Relaxed structures from a DFT study of CoCp(CO)2 adsorbed on bare anatase TiO2(101)

They can include metastable forms and reference structures, such as a clean host or a free molecule. Learned potentials proposed many of the starting structures, and made any amorphous part.

A slab (C7CoH5O98Ti48), relaxed in r2SCAN+rVV10 with the first 36 atoms held:
159
Lattice="11.3252 0 0 0 10.2475 0 0 0 34" pbc="T T F"
O 3.773 1.525 5
O 7.548 1.525 5
O 11.323 1.525 5
O 1.885 6.649 5
O 5.661 6.649 5
O 9.436 6.649 5
O 1.886 3.627 5.66
O 5.661 3.627 5.66
O 9.436 3.627 5.66
O 3.773 8.751 5.66
O 7.548 8.751 5.66
O 11.323 8.751 5.66
Ti 3.774 3.12 5.878
Ti 7.549 3.12 5.878
Ti 11.324 3.12 5.878
Ti 1.886 8.243 5.878
Ti 5.661 8.243 5.878
Ti 9.436 8.243 5.878
Ti 3.773 0.345 6.408
Ti 7.548 0.345 6.408
Ti 11.323 0.345 6.408
O 3.773 5.083 6.402
O 7.548 5.083 6.402
O 11.323 5.083 6.402
Ti 1.885 5.469 6.408
Ti 5.66 5.469 6.408
Ti 9.435 5.469 6.408
O 1.886 10.207 6.402
O 5.661 10.207 6.402
O 9.436 10.207 6.402
O 3.773 2.171 7.378
O 7.549 2.171 7.378
O 11.324 2.171 7.378
O 1.886 7.295 7.378
O 5.661 7.295 7.378
O 9.436 7.295 7.378
O 1.885 5.043 8.449
O 5.661 5.042 8.45
O 9.435 5.042 8.45
O 3.773 10.161 8.455
O 7.548 10.163 8.452
O 11.324 10.161 8.455
Ti 3.774 1.663 9.321
Ti 7.548 1.669 9.322
Ti 11.323 1.663 9.321
Ti 1.886 6.796 9.32
Ti 5.66 6.795 9.321
Ti 9.436 6.795 9.321
O 1.886 2.066 9.373
O 5.66 2.068 9.371
O 9.436 2.067 9.371
O 3.773 7.195 9.37
O 7.548 7.195 9.37
O 11.323 7.195 9.37
O 3.773 3.564 9.936
O 7.548 3.565 9.938
O 11.323 3.565 9.936
O 9.436 8.688 9.95
Ti 1.886 3.948 9.984
Ti 5.659 3.95 9.987
Ti 9.437 3.95 9.987
O 1.886 8.688 9.951
O 5.66 8.688 9.95
Ti 3.773 9.072 10.001
Ti 7.548 9.076 9.992
Ti 11.323 9.072 10.001
O 3.775 0.604 10.847
O 7.548 0.609 10.844
O 11.321 0.604 10.847
O 1.886 5.736 10.843
O 5.658 5.734 10.843
O 9.438 5.734 10.843
O 1.885 3.534 11.945
O 5.661 3.531 11.954
O 9.435 3.531 11.954
O 0.001 8.643 11.976
O 3.77 8.643 11.976
O 7.548 8.652 11.963
Ti 3.775 0.176 12.815
Ti 7.548 0.188 12.815
Ti 11.321 0.176 12.815
Ti 1.885 5.322 12.803
Ti 5.659 5.316 12.809
Ti 9.437 5.317 12.809
O 1.885 0.566 12.857
O 5.66 0.57 12.862
O 9.436 0.57 12.862
O 3.773 5.703 12.865
O 7.548 5.705 12.856
O 11.323 5.703 12.864
O 3.774 2.068 13.419
O 7.548 2.068 13.428
O 11.322 2.068 13.418
O 5.66 7.191 13.45
O 9.436 7.191 13.45
Ti 1.885 2.461 13.456
Ti 5.658 2.469 13.473
Ti 9.438 2.468 13.473
O 1.885 7.187 13.467
Ti 3.774 7.589 13.521
Ti 7.548 7.594 13.486
Ti 11.322 7.589 13.521
O 1.885 4.22 14.333
O 5.663 4.222 14.343
O 9.432 4.222 14.343
O 3.775 9.35 14.363
O 11.321 9.35 14.363
O 7.548 9.354 14.355
O 1.885 1.973 15.393
O 5.656 1.976 15.423
O 9.44 1.977 15.423
O 7.547 7.111 15.428
O 3.783 7.097 15.475
O 11.313 7.097 15.474
Ti 1.885 3.826 16.342
Ti 5.655 3.813 16.38
Ti 9.44 3.814 16.379
O 3.774 4.209 16.371
O 7.547 4.188 16.38
O 11.321 4.21 16.372
Ti -0.001 8.924 16.405
Ti 3.771 8.923 16.405
Ti 7.548 8.934 16.397
O 1.885 9.322 16.389
O 5.66 9.325 16.402
O 9.436 9.326 16.402
Ti 1.886 1.036 16.894
Ti 5.657 1.034 16.922
Ti 9.438 1.035 16.922
Ti 7.547 6.153 16.919
Ti 3.781 6.152 17.007
Ti 11.314 6.152 17.006
O 1.885 5.65 17.14
O 5.675 5.651 17.135
O 9.419 5.652 17.133
O 0.002 0.533 17.166
O 3.768 0.533 17.166
O 7.548 0.534 17.156
O 1.886 2.641 17.759
O 5.644 2.635 17.802
O 9.452 2.635 17.802
O 0.004 7.785 17.833
O 3.767 7.784 17.834
O 7.548 7.753 17.803
O 3.834 5.285 19.298
O 11.252 5.297 19.293
C 0.686 4.683 19.916
C 3.071 4.674 19.921
H 0.539 1.348 20.093
H 3.231 1.351 20.132
Co 1.873 3.766 20.715
C 1.172 1.8 20.841
C 2.575 1.802 20.862
C 0.717 2.597 21.951
C 2.996 2.599 21.986
H 4.021 2.811 22.248
H 11.01 2.808 22.183
C 1.846 3.055 22.682
H 1.832 3.67 23.567

A slab (C7CoH5O98Ti48), relaxed in r2SCAN+rVV10 with the first 36 atoms held:
159
Lattice="11.3252 0 0 0 10.2475 0 0 0 34" pbc="T T F"
O 3.773 1.525 5
O 7.548 1.525 5
O 11.323 1.525 5
O 1.885 6.649 5
O 5.661 6.649 5
O 9.436 6.649 5
O 1.886 3.627 5.66
O 5.661 3.627 5.66
O 9.436 3.627 5.66
O 3.773 8.751 5.66
O 7.548 8.751 5.66
O 11.323 8.751 5.66
Ti 3.774 3.12 5.878
Ti 7.549 3.12 5.878
Ti 11.324 3.12 5.878
Ti 1.886 8.243 5.878
Ti 5.661 8.243 5.878
Ti 9.436 8.243 5.878
Ti 3.773 0.345 6.408
Ti 7.548 0.345 6.408
Ti 11.323 0.345 6.408
O 3.773 5.083 6.402
O 7.548 5.083 6.402
O 11.323 5.083 6.402
Ti 1.885 5.469 6.408
Ti 5.66 5.469 6.408
Ti 9.435 5.469 6.408
O 1.886 10.207 6.402
O 5.661 10.207 6.402
O 9.436 10.207 6.402
O 3.773 2.171 7.378
O 7.549 2.171 7.378
O 11.324 2.171 7.378
O 1.886 7.295 7.378
O 5.661 7.295 7.378
O 9.436 7.295 7.378
O 3.773 10.165 8.449
O 1.884 5.039 8.452
O 5.661 5.039 8.451
O 9.435 5.037 8.455
O 7.548 10.165 8.451
O 11.323 10.165 8.451
Ti 3.772 1.671 9.32
Ti 7.548 1.669 9.321
Ti 11.322 1.67 9.32
Ti 1.885 6.791 9.321
Ti 5.661 6.793 9.322
Ti 9.435 6.786 9.321
O 1.885 2.069 9.371
O 5.66 2.07 9.37
O 9.435 2.069 9.372
O 3.773 7.192 9.37
O 7.549 7.191 9.371
O 11.323 7.191 9.371
O 3.772 3.564 9.946
O 7.548 3.564 9.947
O 11.322 3.564 9.946
O 1.885 8.688 9.94
O 5.661 8.688 9.94
O 9.435 8.688 9.94
Ti 1.884 3.949 9.994
Ti 9.435 3.948 10.002
Ti 5.66 3.951 9.991
Ti 3.773 9.073 9.986
Ti 7.55 9.073 9.989
Ti 11.322 9.072 9.989
O 3.772 0.608 10.842
O 7.549 0.609 10.844
O 11.32 0.61 10.846
O 1.886 5.731 10.845
O 5.661 5.733 10.844
O 9.435 5.729 10.847
O 1.878 3.524 11.964
O 5.661 3.529 11.961
O 9.436 3.52 11.975
O 3.773 8.652 11.955
O 7.549 8.652 11.956
O 11.321 8.651 11.955
Ti 3.771 0.19 12.806
Ti 7.547 0.188 12.81
Ti 11.319 0.191 12.807
Ti 1.885 5.307 12.812
Ti 5.662 5.311 12.814
Ti 9.435 5.299 12.816
O 1.882 0.577 12.858
O 5.659 0.574 12.86
O 9.435 0.574 12.869
O 3.773 5.695 12.86
O 7.549 5.694 12.861
O 11.323 5.693 12.859
O 3.772 2.069 13.428
O 7.545 2.066 13.443
O 1.885 7.189 13.431
O 5.66 7.191 13.43
O 9.435 7.19 13.431
O 11.32 2.062 13.463
Ti 1.884 2.466 13.494
Ti 5.659 2.469 13.484
Ti 9.432 2.463 13.521
Ti 3.772 7.59 13.475
Ti 7.551 7.591 13.479
Ti 11.321 7.586 13.474
O 0.002 9.34 14.343
O 3.764 9.346 14.345
O 7.545 9.344 14.345
O 1.884 4.225 14.354
O 5.664 4.225 14.353
O 9.438 4.227 14.361
O 1.916 1.976 15.439
O 5.642 1.978 15.429
O 3.776 7.096 15.423
O 7.549 7.096 15.427
O 11.32 7.098 15.425
O 9.404 1.977 15.465
Ti 1.888 3.813 16.39
Ti 5.664 3.805 16.397
Ti 9.442 3.801 16.403
O 0.002 4.202 16.396
O 3.777 4.203 16.386
O 7.548 4.195 16.402
Ti 3.773 8.928 16.378
Ti 7.547 8.93 16.384
Ti 11.318 8.944 16.36
O 1.889 9.317 16.396
O 5.653 9.317 16.368
O 9.428 9.323 16.381
Ti 1.882 1.032 16.948
Ti 5.65 1.023 16.923
Ti 3.777 6.15 16.923
Ti 7.552 6.154 16.93
Ti 11.322 6.165 16.934
Ti 9.414 1.023 16.996
O 7.524 0.526 17.139
O 0.003 0.55 17.055
O 3.774 0.507 17.185
O 5.662 5.647 17.16
O 1.889 5.656 17.157
O 9.438 5.658 17.158
O 1.904 2.646 17.804
O 5.649 2.624 17.806
O 9.45 2.655 17.826
O 0.005 7.774 17.797
O 3.775 7.754 17.799
O 7.541 7.758 17.799
H 2.177 8.834 19.133
O 9.559 0.183 19.224
C 10.566 0.347 19.788
H 3.497 0.837 19.848
C 2.093 9.371 20.065
O 0.359 3.492 20.342
C 2.792 0.283 20.448
C 0.511 2.358 20.408
Co 0.73 0.649 20.53
H 0.54 8.176 21.144
C 1.226 9.009 21.154
C 2.368 0.634 21.78
C 1.431 9.917 22.23
H 2.711 1.492 22.337
H 0.936 9.9 23.186

A slab (C7CoH5O98Ti48), relaxed in r2SCAN+rVV10 with the first 36 atoms held:
159
Lattice="11.3252 0 0 0 10.2475 0 0 0 34" pbc="T T F"
O 3.773 1.525 5
O 7.548 1.525 5
O 11.323 1.525 5
O 1.885 6.649 5
O 5.661 6.649 5
O 9.436 6.649 5
O 1.886 3.627 5.66
O 5.661 3.627 5.66
O 9.436 3.627 5.66
O 3.773 8.751 5.66
O 7.548 8.751 5.66
O 11.323 8.751 5.66
Ti 3.774 3.12 5.878
Ti 7.549 3.12 5.878
Ti 11.324 3.12 5.878
Ti 1.886 8.243 5.878
Ti 5.661 8.243 5.878
Ti 9.436 8.243 5.878
Ti 3.773 0.345 6.408
Ti 7.548 0.345 6.408
Ti 11.323 0.345 6.408
O 3.773 5.083 6.402
O 7.548 5.083 6.402
O 11.323 5.083 6.402
Ti 1.885 5.469 6.408
Ti 5.66 5.469 6.408
Ti 9.435 5.469 6.408
O 1.886 10.207 6.402
O 5.661 10.207 6.402
O 9.436 10.207 6.402
O 3.773 2.171 7.378
O 7.549 2.171 7.378
O 11.324 2.171 7.378
O 1.886 7.295 7.378
O 5.661 7.295 7.378
O 9.436 7.295 7.378
O 7.548 10.165 8.449
O 1.885 5.037 8.455
O 5.66 5.039 8.452
O 9.436 5.039 8.451
O 3.773 10.165 8.451
O 11.324 10.165 8.451
Ti 3.772 1.67 9.32
Ti 7.548 1.671 9.32
Ti 11.324 1.669 9.321
Ti 1.886 6.786 9.321
Ti 5.661 6.791 9.321
Ti 9.437 6.793 9.322
O 1.885 2.069 9.372
O 5.66 2.07 9.37
O 9.436 2.07 9.37
O -0.001 7.191 9.371
O 3.773 7.191 9.371
O 7.548 7.192 9.37
O 3.773 3.564 9.946
O 7.548 3.564 9.946
O 11.324 3.564 9.947
O 1.886 8.688 9.94
O 5.661 8.688 9.94
O 9.436 8.688 9.94
Ti 1.885 3.948 10.003
Ti 5.66 3.949 9.993
Ti 9.436 3.951 9.991
Ti 0 9.073 9.989
Ti 3.772 9.072 9.989
Ti 7.548 9.073 9.986
O -0.001 0.609 10.844
O 3.771 0.61 10.845
O 7.548 0.608 10.842
O 1.886 5.729 10.847
O 5.662 5.731 10.844
O 9.437 5.733 10.844
O 1.887 3.521 11.975
O 5.654 3.524 11.964
O 9.437 3.529 11.961
O 0 8.652 11.956
O 3.772 8.651 11.955
O 7.549 8.652 11.955
Ti 3.771 0.191 12.807
Ti 7.547 0.19 12.806
Ti 11.323 0.188 12.81
Ti 1.886 5.299 12.816
Ti 5.662 5.307 12.812
Ti 9.439 5.311 12.814
O 1.886 0.575 12.869
O 5.659 0.577 12.857
O 9.435 0.574 12.86
O 0 5.694 12.861
O 3.774 5.693 12.859
O 7.549 5.695 12.859
O 7.548 2.069 13.428
O 11.321 2.066 13.443
O 1.887 7.19 13.432
O 5.661 7.189 13.431
O 9.437 7.192 13.43
O 3.772 2.062 13.463
Ti 1.884 2.463 13.521
Ti 5.66 2.465 13.493
Ti 9.435 2.469 13.484
Ti 0.002 7.591 13.479
Ti 3.772 7.586 13.475
Ti 7.548 7.59 13.475
O 3.779 9.341 14.343
O 7.541 9.346 14.345
O 11.322 9.344 14.345
O 1.889 4.227 14.362
O 5.661 4.225 14.353
O 9.442 4.225 14.353
O 5.693 1.977 15.438
O 9.42 1.979 15.429
O 0 7.096 15.427
O 3.772 7.098 15.426
O 7.554 7.096 15.423
O 1.855 1.977 15.465
Ti 1.894 3.801 16.404
Ti 5.666 3.814 16.389
Ti 9.441 3.805 16.398
O 0 4.195 16.403
O 3.779 4.202 16.396
O 7.554 4.204 16.385
Ti -0.001 8.93 16.384
Ti 3.771 8.945 16.36
Ti 7.551 8.928 16.375
O 1.88 9.323 16.382
O 5.667 9.318 16.394
O 9.43 9.318 16.367
Ti 5.659 1.033 16.947
Ti 9.427 1.023 16.923
Ti 0.004 6.154 16.93
Ti 3.774 6.165 16.935
Ti 7.554 6.151 16.923
Ti 1.865 1.023 16.995
O 11.301 0.525 17.14
O 3.78 0.551 17.054
O 7.551 0.507 17.185
O 9.439 5.647 17.161
O 1.89 5.658 17.159
O 5.667 5.656 17.157
O 5.684 2.646 17.803
O 9.425 2.624 17.807
O 1.903 2.655 17.826
O 3.784 7.775 17.798
O 7.551 7.754 17.798
O 11.318 7.758 17.799
H 6.03 8.916 19.122
O 2.016 0.184 19.227
C 3.021 0.36 19.788
H 7.28 0.946 19.887
C 5.916 9.442 20.058
O 4.115 3.52 20.311
C 4.275 2.387 20.387
C 6.58 0.365 20.469
Co 4.51 0.682 20.524
H 4.374 8.197 21.093
C 5.04 9.044 21.126
C 6.13 0.684 21.801
C 5.209 9.94 22.22
H 6.445 1.541 22.375
H 4.699 9.898 23.168
